Relaxed structures from a DFT study of these cases:
- a 2-atom Au cluster on bare Ge(100), with buckled dimers (p(2×2))
- a single Au adatom on bare Ge(100), with buckled dimers (p(2×2))
- a 3-atom Au cluster on bare Ge(100), with buckled dimers (p(2×2))
- a 4-atom Au cluster on bare Ge(100), with buckled dimers (p(2×2))
- a 5-atom Au cluster on bare Ge(100), with buckled dimers (p(2×2))
- a 6-atom Au cluster on bare Ge(100), with buckled dimers (p(2×2))

They can include metastable forms and reference structures, such as a clean host or a free molecule. Learned potentials proposed many of the starting structures, and made any amorphous part.

A slab (AuGe56H16, net moment 1 μB), relaxed in r2SCAN+rVV10 with the first 32 atoms held:
73
Lattice="11.3135 0 0 0 11.3135 0 0 0 28.2" pbc="T T F"
H 3.683 0.842 2.007
H 9.322 0.855 2
H 4.815 1.974 2.007
H 10.459 1.992 2
H 0.855 3.665 2
H 6.499 3.683 2.007
H 1.992 4.802 2
H 7.63 4.815 2.007
H 3.665 6.512 2
H 9.34 6.499 2.007
H 4.802 7.648 2
H 10.472 7.63 2.007
H 0.842 9.34 2.007
H 6.512 9.322 2
H 1.974 10.472 2.007
H 7.648 10.459 2
Ge 2.828 0 2.938
Ge 8.485 0 2.938
Ge 0 2.828 2.938
Ge 5.657 2.828 2.938
Ge 2.828 5.657 2.938
Ge 8.485 5.657 2.938
Ge 0 8.485 2.938
Ge 5.657 8.485 2.938
Ge 1.414 1.414 4.352
Ge 7.071 1.414 4.352
Ge 4.243 4.242 4.352
Ge 9.899 4.242 4.352
Ge 1.414 7.071 4.352
Ge 7.071 7.071 4.352
Ge 4.243 9.899 4.352
Ge 9.899 9.899 4.352
Ge 11.302 0.012 5.758
Ge 8.525 2.797 5.763
Ge 2.789 2.868 5.758
Ge 0.017 5.64 5.759
Ge 5.644 5.668 5.758
Ge 2.859 8.445 5.763
Ge 8.44 8.53 5.756
Ge 5.667 11.303 5.76
Ge 4.221 1.436 7.081
Ge 7.08 4.228 7.09
Ge 9.883 7.087 7.065
Ge 1.429 9.89 7.09
Ge 9.941 1.419 7.258
Ge 1.403 4.254 7.27
Ge 4.237 7.029 7.258
Ge 7.054 9.916 7.261
Ge 5.68 2.798 8.464
Ge 8.504 5.66 8.457
Ge 11.31 8.466 8.457
Ge 2.858 11.29 8.464
Ge 8.492 0.042 8.682
Ge 5.614 8.479 8.681
Ge 0.025 2.848 8.762
Ge 2.809 5.632 8.762
Ge 7.076 1.545 10.015
Ge 7.159 7.079 9.985
Ge 9.891 9.811 9.985
Ge 4.112 9.894 10.015
Ge 1.585 1.395 10.091
Ge 4.262 4.072 10.091
Ge 9.742 4.248 10.099
Ge 1.409 7.228 10.099
Ge 6.409 4.922 10.848
Ge 0.734 10.561 10.848
Ge 10.58 6.39 10.997
Ge 5.491 0.166 11.291
Ge 3.589 2.068 11.456
Ge 8.746 8.224 11.507
Ge 8.056 3.204 11.651
Ge 2.452 8.914 11.651
Au 7.064 9.906 12.31

A slab (AuGe56H16, net moment 1 μB), relaxed in PBEsol with the first 32 atoms held:
73
Lattice="11.3135 0 0 0 11.3135 0 0 0 28.2" pbc="T T F"
H 3.683 0.842 2.007
H 9.322 0.855 2
H 4.815 1.974 2.007
H 10.459 1.992 2
H 0.855 3.665 2
H 6.499 3.683 2.007
H 1.992 4.802 2
H 7.63 4.815 2.007
H 3.665 6.512 2
H 9.34 6.499 2.007
H 4.802 7.648 2
H 10.472 7.63 2.007
H 0.842 9.34 2.007
H 6.512 9.322 2
H 1.974 10.472 2.007
H 7.648 10.459 2
Ge 2.828 0 2.938
Ge 8.485 0 2.938
Ge 0 2.828 2.938
Ge 5.657 2.828 2.938
Ge 2.828 5.657 2.938
Ge 8.485 5.657 2.938
Ge 0 8.485 2.938
Ge 5.657 8.485 2.938
Ge 1.414 1.414 4.352
Ge 7.071 1.414 4.352
Ge 4.243 4.242 4.352
Ge 9.899 4.242 4.352
Ge 1.414 7.071 4.352
Ge 7.071 7.071 4.352
Ge 4.243 9.899 4.352
Ge 9.899 9.899 4.352
Ge 11.307 0.006 5.765
Ge 8.529 2.796 5.768
Ge 2.788 2.868 5.764
Ge 0.014 5.64 5.764
Ge 5.646 5.663 5.76
Ge 2.865 8.443 5.768
Ge 8.437 8.532 5.762
Ge 5.664 11.302 5.766
Ge 4.201 1.419 7.098
Ge 7.061 4.206 7.101
Ge 9.864 7.071 7.077
Ge 1.424 9.871 7.109
Ge 9.95 1.421 7.264
Ge 1.403 4.259 7.276
Ge 4.242 7.025 7.265
Ge 7.055 9.922 7.271
Ge 5.661 2.778 8.486
Ge 8.479 5.642 8.479
Ge 11.294 8.446 8.477
Ge 2.841 11.277 8.508
Ge 8.496 0.05 8.69
Ge 5.619 8.479 8.691
Ge 0.03 2.853 8.772
Ge 2.811 5.638 8.771
Ge 7.092 1.553 10.037
Ge 7.193 7.132 10.019
Ge 9.923 9.842 9.991
Ge 4.114 9.876 10.045
Ge 1.621 1.46 10.136
Ge 4.292 4.108 10.101
Ge 9.735 4.237 10.116
Ge 1.429 7.241 10.122
Ge 6.463 4.949 10.831
Ge 0.787 10.596 10.822
Ge 10.578 6.405 10.977
Ge 5.514 0.15 11.302
Ge 3.654 2.094 11.478
Ge 8.8 8.261 11.54
Ge 8.062 3.205 11.693
Ge 2.454 8.924 11.695
Au 7.087 9.895 12.318

A slab (AuGe56H16, net moment 1 μB), relaxed in rev-vdW-DF2 with the first 32 atoms held:
73
Lattice="11.3135 0 0 0 11.3135 0 0 0 28.2" pbc="T T F"
H 3.683 0.842 2.007
H 9.322 0.855 2
H 4.815 1.974 2.007
H 10.459 1.992 2
H 0.855 3.665 2
H 6.499 3.683 2.007
H 1.992 4.802 2
H 7.63 4.815 2.007
H 3.665 6.512 2
H 9.34 6.499 2.007
H 4.802 7.648 2
H 10.472 7.63 2.007
H 0.842 9.34 2.007
H 6.512 9.322 2
H 1.974 10.472 2.007
H 7.648 10.459 2
Ge 2.828 0 2.938
Ge 8.485 0 2.938
Ge 0 2.828 2.938
Ge 5.657 2.828 2.938
Ge 2.828 5.657 2.938
Ge 8.485 5.657 2.938
Ge 0 8.485 2.938
Ge 5.657 8.485 2.938
Ge 1.414 1.414 4.352
Ge 7.071 1.414 4.352
Ge 4.243 4.242 4.352
Ge 9.899 4.242 4.352
Ge 1.414 7.071 4.352
Ge 7.071 7.071 4.352
Ge 4.243 9.899 4.352
Ge 9.899 9.899 4.352
Ge 11.307 0.006 5.79
Ge 8.524 2.797 5.8
Ge 2.789 2.867 5.795
Ge 0.013 5.643 5.792
Ge 5.65 5.663 5.79
Ge 2.86 8.446 5.8
Ge 8.439 8.531 5.795
Ge 5.664 11.307 5.798
Ge 9.884 7.086 7.141
Ge 4.219 1.438 7.164
Ge 7.076 4.223 7.169
Ge 1.433 9.894 7.168
Ge 9.944 1.413 7.314
Ge 1.4 4.257 7.327
Ge 4.244 7.025 7.313
Ge 7.05 9.92 7.326
Ge 5.675 2.8 8.589
Ge 8.504 5.656 8.571
Ge 0.001 8.466 8.571
Ge 2.856 11.295 8.589
Ge 8.492 0.044 8.775
Ge 0.023 2.842 8.845
Ge 2.814 5.633 8.845
Ge 5.613 8.478 8.775
Ge 7.165 7.096 10.125
Ge 9.874 9.805 10.124
Ge 1.58 1.423 10.238
Ge 7.097 1.55 10.159
Ge 4.234 4.077 10.238
Ge 9.738 4.213 10.228
Ge 1.443 7.232 10.228
Ge 4.107 9.873 10.159
Ge 6.41 4.922 11.002
Ge 0.735 10.561 11.002
Ge 10.597 6.373 11.128
Ge 5.486 0.17 11.452
Ge 3.559 2.097 11.688
Ge 8.747 8.223 11.712
Ge 8.08 3.178 11.864
Ge 2.478 8.889 11.864
Au 7.053 9.917 12.534

A slab (Au2Ge56H16), relaxed in r2SCAN+rVV10 with the first 32 atoms held:
74
Lattice="11.3135 0 0 0 11.3135 0 0 0 28.2" pbc="T T F"
H 3.683 0.842 2.007
H 9.322 0.855 2
H 4.815 1.974 2.007
H 10.459 1.992 2
H 0.855 3.665 2
H 6.499 3.683 2.007
H 1.992 4.802 2
H 7.63 4.815 2.007
H 3.665 6.512 2
H 9.34 6.499 2.007
H 4.802 7.648 2
H 10.472 7.63 2.007
H 0.842 9.34 2.007
H 6.512 9.322 2
H 1.974 10.472 2.007
H 7.648 10.459 2
Ge 2.828 0 2.938
Ge 8.485 0 2.938
Ge 0 2.828 2.938
Ge 5.657 2.828 2.938
Ge 2.828 5.657 2.938
Ge 8.485 5.657 2.938
Ge 0 8.485 2.938
Ge 5.657 8.485 2.938
Ge 1.414 1.414 4.352
Ge 7.071 1.414 4.352
Ge 4.243 4.242 4.352
Ge 9.899 4.242 4.352
Ge 1.414 7.071 4.352
Ge 7.071 7.071 4.352
Ge 4.243 9.899 4.352
Ge 9.899 9.899 4.352
Ge 11.285 0.03 5.76
Ge 8.508 2.799 5.758
Ge 2.806 2.857 5.757
Ge 0.028 5.627 5.76
Ge 5.62 5.679 5.758
Ge 2.838 8.466 5.76
Ge 8.475 8.504 5.76
Ge 5.694 11.291 5.758
Ge 4.247 1.421 7.075
Ge 7.066 4.236 7.075
Ge 9.925 7.069 7.092
Ge 1.388 9.901 7.092
Ge 4.203 7.05 7.25
Ge 7.11 9.92 7.25
Ge 9.914 1.437 7.269
Ge 1.4 4.219 7.268
Ge 2.834 0.006 8.428
Ge 8.479 5.652 8.428
Ge 5.656 2.828 8.481
Ge -0.001 8.485 8.495
Ge 5.656 8.486 8.605
Ge 8.551 0.024 8.742
Ge 2.761 5.633 8.742
Ge 0 2.828 8.79
Ge 7.108 7.007 9.879
Ge 4.205 9.964 9.879
Ge 1.468 1.246 10.116
Ge 6.992 1.443 10.062
Ge 4.321 4.215 10.062
Ge 9.845 4.412 10.116
Ge 1.303 7.138 10.075
Ge 10.011 9.833 10.075
Ge 3.614 2.037 11.017
Ge 7.7 3.622 11.017
Ge 8.656 8.215 11.349
Ge 2.657 8.756 11.35
Ge 5.915 5.514 11.45
Ge 10.622 6.39 11.435
Ge 0.692 10.582 11.435
Ge 5.399 0.144 11.45
Au 4.46 7.375 12.325
Au 6.852 9.596 12.325

A slab (Au2Ge56H16), relaxed in r2SCAN+rVV10 with the first 32 atoms held:
74
Lattice="11.3135 0 0 0 11.3135 0 0 0 28.2" pbc="T T F"
H 3.683 0.842 2.007
H 9.322 0.855 2
H 4.815 1.974 2.007
H 10.459 1.992 2
H 0.855 3.665 2
H 6.499 3.683 2.007
H 1.992 4.802 2
H 7.63 4.815 2.007
H 3.665 6.512 2
H 9.34 6.499 2.007
H 4.802 7.648 2
H 10.472 7.63 2.007
H 0.842 9.34 2.007
H 6.512 9.322 2
H 1.974 10.472 2.007
H 7.648 10.459 2
Ge 2.828 0 2.938
Ge 8.485 0 2.938
Ge 0 2.828 2.938
Ge 5.657 2.828 2.938
Ge 2.828 5.657 2.938
Ge 8.485 5.657 2.938
Ge 0 8.485 2.938
Ge 5.657 8.485 2.938
Ge 1.414 1.414 4.352
Ge 7.071 1.414 4.352
Ge 4.243 4.242 4.352
Ge 9.899 4.242 4.352
Ge 1.414 7.071 4.352
Ge 7.071 7.071 4.352
Ge 4.243 9.899 4.352
Ge 9.899 9.899 4.352
Ge 0.013 0.003 5.765
Ge 8.531 2.795 5.76
Ge 2.772 2.873 5.751
Ge 0.014 5.637 5.762
Ge 5.64 5.683 5.753
Ge 2.863 8.443 5.767
Ge 8.443 8.514 5.755
Ge 5.66 11.308 5.758
Ge 4.18 1.423 7.067
Ge 7.076 4.237 7.067
Ge 9.878 7.072 7.083
Ge 1.456 9.884 7.122
Ge 9.965 1.426 7.245
Ge 7.052 9.907 7.238
Ge 1.401 4.265 7.274
Ge 4.236 7.035 7.269
Ge 5.603 2.858 8.39
Ge 8.499 5.62 8.482
Ge 11.297 8.469 8.469
Ge 2.88 11.284 8.529
Ge 8.516 0.022 8.619
Ge 5.619 8.494 8.687
Ge 0.077 2.81 8.771
Ge 2.815 5.632 8.772
Ge 7.015 1.519 9.801
Ge 7.18 7.105 9.98
Ge 9.907 9.842 9.993
Ge 1.678 1.454 10.15
Ge 4.189 4.009 10.102
Ge 9.853 4.284 10.108
Ge 1.435 7.256 10.104
Ge 4.17 9.898 10.094
Ge 6.28 5.006 10.821
Ge 0.755 10.631 10.836
Ge 10.605 6.458 11.023
Ge 5.393 0.406 11.282
Ge 7.969 3.252 11.347
Ge 8.744 8.269 11.53
Ge 2.434 8.947 11.664
Ge 3.459 2.256 11.821
Au 7.112 10.059 12.295
Au 7.341 1.386 12.785

A slab (Au2Ge56H16), relaxed in r2SCAN+rVV10 with the first 32 atoms held:
74
Lattice="11.3135 0 0 0 11.3135 0 0 0 28.2" pbc="T T F"
H 3.683 0.842 2.007
H 9.322 0.855 2
H 4.815 1.974 2.007
H 10.459 1.992 2
H 0.855 3.665 2
H 6.499 3.683 2.007
H 1.992 4.802 2
H 7.63 4.815 2.007
H 3.665 6.512 2
H 9.34 6.499 2.007
H 4.802 7.648 2
H 10.472 7.63 2.007
H 0.842 9.34 2.007
H 6.512 9.322 2
H 1.974 10.472 2.007
H 7.648 10.459 2
Ge 2.828 0 2.938
Ge 8.485 0 2.938
Ge 0 2.828 2.938
Ge 5.657 2.828 2.938
Ge 2.828 5.657 2.938
Ge 8.485 5.657 2.938
Ge 0 8.485 2.938
Ge 5.657 8.485 2.938
Ge 1.414 1.414 4.352
Ge 7.071 1.414 4.352
Ge 4.243 4.242 4.352
Ge 9.899 4.242 4.352
Ge 1.414 7.071 4.352
Ge 7.071 7.071 4.352
Ge 4.243 9.899 4.352
Ge 9.899 9.899 4.352
Ge 11.305 0.008 5.758
Ge 8.529 2.787 5.755
Ge 2.784 2.872 5.762
Ge 0.012 5.643 5.761
Ge 5.65 5.665 5.76
Ge 2.874 8.44 5.753
Ge 8.442 8.527 5.76
Ge 5.663 11.307 5.764
Ge 4.218 1.44 7.091
Ge 7.098 4.222 7.081
Ge 9.883 7.091 7.077
Ge 1.445 9.879 7.072
Ge 9.919 1.397 7.252
Ge 1.394 4.259 7.269
Ge 4.26 7.048 7.255
Ge 7.049 9.918 7.261
Ge 5.665 2.832 8.475
Ge 8.493 5.659 8.469
Ge 0.012 8.483 8.451
Ge 2.824 11.31 8.478
Ge 8.474 0.017 8.704
Ge 11.312 2.816 8.722
Ge 2.835 5.656 8.721
Ge 5.635 8.495 8.712
Ge 7.155 7.059 10.031
Ge 9.903 9.795 10.003
Ge 1.56 1.439 10.071
Ge 7.094 1.561 10.07
Ge 4.2 4.081 10.067
Ge 9.733 4.181 10.059
Ge 1.464 7.233 10.052
Ge 4.08 9.865 10.075
Ge 10.674 6.286 10.82
Ge 4.954 0.69 10.852
Ge 6.338 4.922 10.87
Ge 0.703 10.621 10.887
Ge 8.971 7.998 11.434
Ge 3.259 2.384 11.684
Ge 8.054 3.242 11.705
Ge 2.393 8.908 11.708
Au 8.861 8.639 13.687
Au 8.882 9.519 16.036

A slab (Au2Ge56H16), relaxed in PBEsol with the first 32 atoms held:
74
Lattice="11.3135 0 0 0 11.3135 0 0 0 28.2" pbc="T T F"
H 3.683 0.842 2.007
H 9.322 0.855 2
H 4.815 1.974 2.007
H 10.459 1.992 2
H 0.855 3.665 2
H 6.499 3.683 2.007
H 1.992 4.802 2
H 7.63 4.815 2.007
H 3.665 6.512 2
H 9.34 6.499 2.007
H 4.802 7.648 2
H 10.472 7.63 2.007
H 0.842 9.34 2.007
H 6.512 9.322 2
H 1.974 10.472 2.007
H 7.648 10.459 2
Ge 2.828 0 2.938
Ge 8.485 0 2.938
Ge 0 2.828 2.938
Ge 5.657 2.828 2.938
Ge 2.828 5.657 2.938
Ge 8.485 5.657 2.938
Ge 0 8.485 2.938
Ge 5.657 8.485 2.938
Ge 1.414 1.414 4.352
Ge 7.071 1.414 4.352
Ge 4.243 4.242 4.352
Ge 9.899 4.242 4.352
Ge 1.414 7.071 4.352
Ge 7.071 7.071 4.352
Ge 4.243 9.899 4.352
Ge 9.899 9.899 4.352
Ge 11.282 0.03 5.767
Ge 8.505 2.8 5.763
Ge 2.805 2.858 5.759
Ge 0.033 5.625 5.767
Ge 5.617 5.681 5.765
Ge 2.835 8.466 5.764
Ge 8.479 8.501 5.768
Ge 5.695 11.291 5.764
Ge 4.242 1.421 7.083
Ge 7.053 4.227 7.089
Ge 9.928 7.062 7.114
Ge 1.376 9.889 7.108
Ge 9.914 1.442 7.279
Ge 1.403 4.217 7.279
Ge 4.197 7.051 7.258
Ge 7.119 9.925 7.257
Ge 2.82 0.006 8.434
Ge 8.479 5.634 8.449
Ge 5.643 2.822 8.513
Ge 11.308 8.481 8.543
Ge 5.656 8.491 8.604
Ge 8.552 0.03 8.762
Ge 0.005 2.829 8.803
Ge 2.762 5.636 8.763
Ge 7.102 7.009 9.883
Ge 4.232 9.994 9.881
Ge 1.468 1.246 10.13
Ge 7.002 1.457 10.092
Ge 4.332 4.241 10.102
Ge 9.892 4.439 10.145
Ge 1.324 7.137 10.125
Ge 10.018 9.864 10.121
Ge 3.642 2.028 11.003
Ge 7.711 3.671 10.997
Ge 8.646 8.222 11.36
Ge 2.691 8.783 11.364
Ge 5.415 0.147 11.495
Ge 5.927 5.543 11.497
Ge 10.627 6.417 11.494
Ge 0.714 10.591 11.487
Au 4.57 7.498 12.339
Au 6.752 9.489 12.329

A slab (Au2Ge56H16), relaxed in rev-vdW-DF2 with the first 32 atoms held:
74
Lattice="11.3135 0 0 0 11.3135 0 0 0 28.2" pbc="T T F"
H 3.683 0.842 2.007
H 9.322 0.855 2
H 4.815 1.974 2.007
H 10.459 1.992 2
H 0.855 3.665 2
H 6.499 3.683 2.007
H 1.992 4.802 2
H 7.63 4.815 2.007
H 3.665 6.512 2
H 9.34 6.499 2.007
H 4.802 7.648 2
H 10.472 7.63 2.007
H 0.842 9.34 2.007
H 6.512 9.322 2
H 1.974 10.472 2.007
H 7.648 10.459 2
Ge 2.828 0 2.938
Ge 8.485 0 2.938
Ge 0 2.828 2.938
Ge 5.657 2.828 2.938
Ge 2.828 5.657 2.938
Ge 8.485 5.657 2.938
Ge 0 8.485 2.938
Ge 5.657 8.485 2.938
Ge 1.414 1.414 4.352
Ge 7.071 1.414 4.352
Ge 4.243 4.242 4.352
Ge 9.899 4.242 4.352
Ge 1.414 7.071 4.352
Ge 7.071 7.071 4.352
Ge 4.243 9.899 4.352
Ge 9.899 9.899 4.352
Ge 11.279 0.036 5.818
Ge 8.502 2.805 5.801
Ge 2.811 2.851 5.8
Ge 0.035 5.62 5.818
Ge 5.619 5.683 5.808
Ge 2.833 8.475 5.804
Ge 8.481 8.494 5.804
Ge 5.696 11.286 5.808
Ge 4.248 1.415 7.154
Ge 7.067 4.242 7.156
Ge 9.937 7.076 7.177
Ge 1.378 9.893 7.177
Ge 9.903 1.453 7.346
Ge 1.412 4.203 7.346
Ge 4.195 7.055 7.313
Ge 7.12 9.914 7.313
Ge 2.83 0.01 8.595
Ge 5.657 2.828 8.639
Ge 8.486 5.646 8.597
Ge 0.001 8.485 8.674
Ge 5.658 8.484 8.72
Ge 0.001 2.828 8.928
Ge 2.758 5.657 8.864
Ge 8.557 11.312 8.864
Ge 4.203 9.937 10.049
Ge 7.114 7.034 10.05
Ge 6.977 1.396 10.222
Ge 4.337 4.259 10.222
Ge 1.332 1.129 10.279
Ge 9.984 4.528 10.281
Ge 1.28 7.103 10.26
Ge 10.033 9.866 10.26
Ge 3.587 1.974 11.132
Ge 7.728 3.681 11.132
Ge 8.769 8.111 11.617
Ge 2.548 8.857 11.612
Ge 5.387 0.105 11.765
Ge 5.929 5.55 11.764
Ge 10.785 6.265 12.056
Ge 0.534 10.702 12.05
Au 4.476 7.561 12.532
Au 6.839 9.407 12.534

A slab (Au2Ge56H16), relaxed in PBEsol with the first 32 atoms held:
74
Lattice="11.3135 0 0 0 11.3135 0 0 0 28.2" pbc="T T F"
H 3.683 0.842 2.007
H 9.322 0.855 2
H 4.815 1.974 2.007
H 10.459 1.992 2
H 0.855 3.665 2
H 6.499 3.683 2.007
H 1.992 4.802 2
H 7.63 4.815 2.007
H 3.665 6.512 2
H 9.34 6.499 2.007
H 4.802 7.648 2
H 10.472 7.63 2.007
H 0.842 9.34 2.007
H 6.512 9.322 2
H 1.974 10.472 2.007
H 7.648 10.459 2
Ge 2.828 0 2.938
Ge 8.485 0 2.938
Ge 0 2.828 2.938
Ge 5.657 2.828 2.938
Ge 2.828 5.657 2.938
Ge 8.485 5.657 2.938
Ge 0 8.485 2.938
Ge 5.657 8.485 2.938
Ge 1.414 1.414 4.352
Ge 7.071 1.414 4.352
Ge 4.243 4.242 4.352
Ge 9.899 4.242 4.352
Ge 1.414 7.071 4.352
Ge 7.071 7.071 4.352
Ge 4.243 9.899 4.352
Ge 9.899 9.899 4.352
Ge 8.535 2.784 5.762
Ge 2.779 2.881 5.768
Ge 0 5.65 5.768
Ge 5.656 5.653 5.768
Ge 2.883 8.435 5.76
Ge 8.438 8.536 5.766
Ge 5.65 11.311 5.771
Ge 11.31 11.309 5.766
Ge 4.158 1.397 7.106
Ge 7.054 4.163 7.101
Ge 9.817 7.045 7.095
Ge 1.4 9.814 7.089
Ge 9.943 1.407 7.256
Ge 1.403 4.287 7.273
Ge 4.286 7.057 7.261
Ge 7.058 9.942 7.265
Ge 5.614 2.765 8.512
Ge 8.421 5.616 8.513
Ge 11.275 8.411 8.493
Ge 2.759 11.258 8.511
Ge 8.498 0.04 8.71
Ge 0.018 2.846 8.723
Ge 2.861 5.679 8.728
Ge 5.659 8.521 8.719
Ge 9.971 9.855 10.005
Ge 1.629 1.554 10.103
Ge 7.2 1.625 10.114
Ge 4.271 4.139 10.066
Ge 9.79 4.251 10.062
Ge 7.211 7.163 10.092
Ge 1.575 7.303 10.096
Ge 4.14 9.935 10.072
Ge 5.033 0.783 10.821
Ge 10.756 6.378 10.789
Ge 0.804 10.704 10.837
Ge 6.427 4.998 10.856
Ge 9.061 8.082 11.486
Ge 3.347 2.458 11.717
Ge 8.127 3.33 11.741
Ge 2.467 9.004 11.742
Au 8.914 8.667 13.749
Au 8.875 9.508 16.106

A slab (Au2Ge56H16), relaxed in rev-vdW-DF2 with the first 32 atoms held:
74
Lattice="11.3135 0 0 0 11.3135 0 0 0 28.2" pbc="T T F"
H 3.683 0.842 2.007
H 9.322 0.855 2
H 4.815 1.974 2.007
H 10.459 1.992 2
H 0.855 3.665 2
H 6.499 3.683 2.007
H 1.992 4.802 2
H 7.63 4.815 2.007
H 3.665 6.512 2
H 9.34 6.499 2.007
H 4.802 7.648 2
H 10.472 7.63 2.007
H 0.842 9.34 2.007
H 6.512 9.322 2
H 1.974 10.472 2.007
H 7.648 10.459 2
Ge 2.828 0 2.938
Ge 8.485 0 2.938
Ge 0 2.828 2.938
Ge 5.657 2.828 2.938
Ge 2.828 5.657 2.938
Ge 8.485 5.657 2.938
Ge 0 8.485 2.938
Ge 5.657 8.485 2.938
Ge 1.414 1.414 4.352
Ge 7.071 1.414 4.352
Ge 4.243 4.242 4.352
Ge 9.899 4.242 4.352
Ge 1.414 7.071 4.352
Ge 7.071 7.071 4.352
Ge 4.243 9.899 4.352
Ge 9.899 9.899 4.352
Ge 11.31 0.003 5.791
Ge 8.528 2.787 5.793
Ge 2.784 2.872 5.8
Ge 0.007 5.648 5.793
Ge 5.656 5.66 5.793
Ge 2.874 8.44 5.791
Ge 8.442 8.527 5.798
Ge 5.657 11.312 5.797
Ge 4.219 1.442 7.171
Ge 7.098 4.222 7.161
Ge 9.882 7.09 7.158
Ge 1.447 9.88 7.151
Ge 9.924 1.392 7.309
Ge 1.388 4.264 7.327
Ge 4.264 7.042 7.312
Ge 7.042 9.921 7.318
Ge 5.666 2.834 8.597
Ge 8.491 5.661 8.591
Ge 0.014 8.483 8.569
Ge 2.827 11.31 8.597
Ge 8.47 0.02 8.788
Ge 11.31 2.816 8.808
Ge 2.835 5.655 8.807
Ge 5.631 8.497 8.797
Ge 9.884 9.799 10.136
Ge 1.562 1.462 10.208
Ge 7.113 1.56 10.211
Ge 4.173 4.076 10.206
Ge 9.725 4.151 10.198
Ge 7.141 7.07 10.169
Ge 1.488 7.236 10.191
Ge 4.076 9.841 10.216
Ge 4.95 0.688 11.008
Ge 6.328 4.916 11.038
Ge 10.675 6.28 10.963
Ge 0.706 10.619 11.034
Ge 8.949 8.014 11.618
Ge 3.234 2.404 11.893
Ge 8.072 3.217 11.914
Ge 2.414 8.883 11.919
Au 8.841 8.698 13.884
Au 8.843 9.629 16.245

A slab (Au3Ge56H16, net moment 1 μB), relaxed in r2SCAN+rVV10 with the first 32 atoms held:
75
Lattice="11.3135 0 0 0 11.3135 0 0 0 28.2" pbc="T T F"
H 3.683 0.842 2.007
H 9.322 0.855 2
H 4.815 1.974 2.007
H 10.459 1.992 2
H 0.855 3.665 2
H 6.499 3.683 2.007
H 1.992 4.802 2
H 7.63 4.815 2.007
H 3.665 6.512 2
H 9.34 6.499 2.007
H 4.802 7.648 2
H 10.472 7.63 2.007
H 0.842 9.34 2.007
H 6.512 9.322 2
H 1.974 10.472 2.007
H 7.648 10.459 2
Ge 2.828 0 2.938
Ge 8.485 0 2.938
Ge 0 2.828 2.938
Ge 5.657 2.828 2.938
Ge 2.828 5.657 2.938
Ge 8.485 5.657 2.938
Ge 0 8.485 2.938
Ge 5.657 8.485 2.938
Ge 1.414 1.414 4.352
Ge 7.071 1.414 4.352
Ge 4.243 4.242 4.352
Ge 9.899 4.242 4.352
Ge 1.414 7.071 4.352
Ge 7.071 7.071 4.352
Ge 4.243 9.899 4.352
Ge 9.899 9.899 4.352
Ge 0.023 5.638 5.745
Ge 11.285 0.006 5.765
Ge 2.821 2.849 5.762
Ge 8.501 2.794 5.76
Ge 5.627 5.68 5.765
Ge 2.85 8.458 5.76
Ge 8.453 8.532 5.757
Ge 5.689 11.299 5.76
Ge 4.283 1.432 7.108
Ge 7.051 4.228 7.09
Ge 9.912 7.102 7.056
Ge 1.42 9.886 7.103
Ge 1.422 4.254 7.222
Ge 9.856 1.365 7.251
Ge 4.257 7.096 7.265
Ge 7.058 9.909 7.271
Ge 8.475 5.691 8.385
Ge 2.856 11.304 8.443
Ge 11.299 8.483 8.499
Ge 0.002 2.794 8.59
Ge 5.718 2.811 8.562
Ge 2.839 5.681 8.69
Ge 5.633 8.532 8.763
Ge 8.419 11.3 8.79
Ge 9.84 4.295 9.806
Ge 1.5 1.374 9.882
Ge 7.201 7.058 10.04
Ge 4.156 4.107 10.053
Ge 1.323 7.07 10.071
Ge 9.89 9.747 10.064
Ge 4.283 10.148 10.144
Ge 6.856 1.351 10.204
Ge 6.286 4.957 10.855
Ge 2.174 9.204 10.932
Ge 8.112 3.237 11.228
Ge 0.365 10.956 11.218
Ge 10.968 5.778 11.431
Ge 9.142 7.778 11.431
Ge 3.067 2.406 11.478
Ge 5.073 0.549 11.866
Au 1.225 3.884 12.328
Au 10.916 1.386 12.663
Au 9.818 3.829 12.902

A slab (Au3Ge56H16, net moment 1 μB), relaxed in r2SCAN+rVV10 with the first 32 atoms held:
75
Lattice="11.3135 0 0 0 11.3135 0 0 0 28.2" pbc="T T F"
H 3.683 0.842 2.007
H 9.322 0.855 2
H 4.815 1.974 2.007
H 10.459 1.992 2
H 0.855 3.665 2
H 6.499 3.683 2.007
H 1.992 4.802 2
H 7.63 4.815 2.007
H 3.665 6.512 2
H 9.34 6.499 2.007
H 4.802 7.648 2
H 10.472 7.63 2.007
H 0.842 9.34 2.007
H 6.512 9.322 2
H 1.974 10.472 2.007
H 7.648 10.459 2
Ge 2.828 0 2.938
Ge 8.485 0 2.938
Ge 0 2.828 2.938
Ge 5.657 2.828 2.938
Ge 2.828 5.657 2.938
Ge 8.485 5.657 2.938
Ge 0 8.485 2.938
Ge 5.657 8.485 2.938
Ge 1.414 1.414 4.352
Ge 7.071 1.414 4.352
Ge 4.243 4.242 4.352
Ge 9.899 4.242 4.352
Ge 1.414 7.071 4.352
Ge 7.071 7.071 4.352
Ge 4.243 9.899 4.352
Ge 9.899 9.899 4.352
Ge 11.284 0.021 5.755
Ge 8.515 2.786 5.76
Ge 2.8 2.863 5.752
Ge 0.03 5.635 5.769
Ge 5.631 5.678 5.754
Ge 2.843 8.455 5.765
Ge 8.474 8.504 5.759
Ge 5.68 11.307 5.76
Ge 4.237 1.441 7.085
Ge 7.064 4.219 7.065
Ge 9.914 7.075 7.106
Ge 1.371 9.881 7.086
Ge 7.107 9.932 7.231
Ge 9.92 1.412 7.274
Ge 1.408 4.223 7.27
Ge 4.228 7.048 7.253
Ge 8.505 5.591 8.429
Ge 2.81 11.304 8.401
Ge 5.64 2.865 8.484
Ge 0.01 8.473 8.537
Ge 5.683 8.507 8.606
Ge 2.789 5.644 8.734
Ge 8.519 0.019 8.753
Ge 11.302 2.821 8.773
Ge 7.169 7.024 9.841
Ge 4.213 9.993 9.866
Ge 7.005 1.516 10.05
Ge 1.546 1.336 10.075
Ge 4.288 4.19 10.066
Ge 9.963 4.451 10.128
Ge 1.258 7.042 10.073
Ge 9.921 9.798 10.166
Ge 7.795 3.665 10.976
Ge 0.808 10.503 11.037
Ge 5.229 0.384 11.328
Ge 9.016 7.8 11.31
Ge 2.683 8.681 11.27
Ge 3.454 2.237 11.376
Ge 5.941 5.528 11.374
Ge 10.951 6.085 11.769
Au 4.486 7.408 12.406
Au 6.248 9.968 12.614
Au 7.204 7.521 12.941
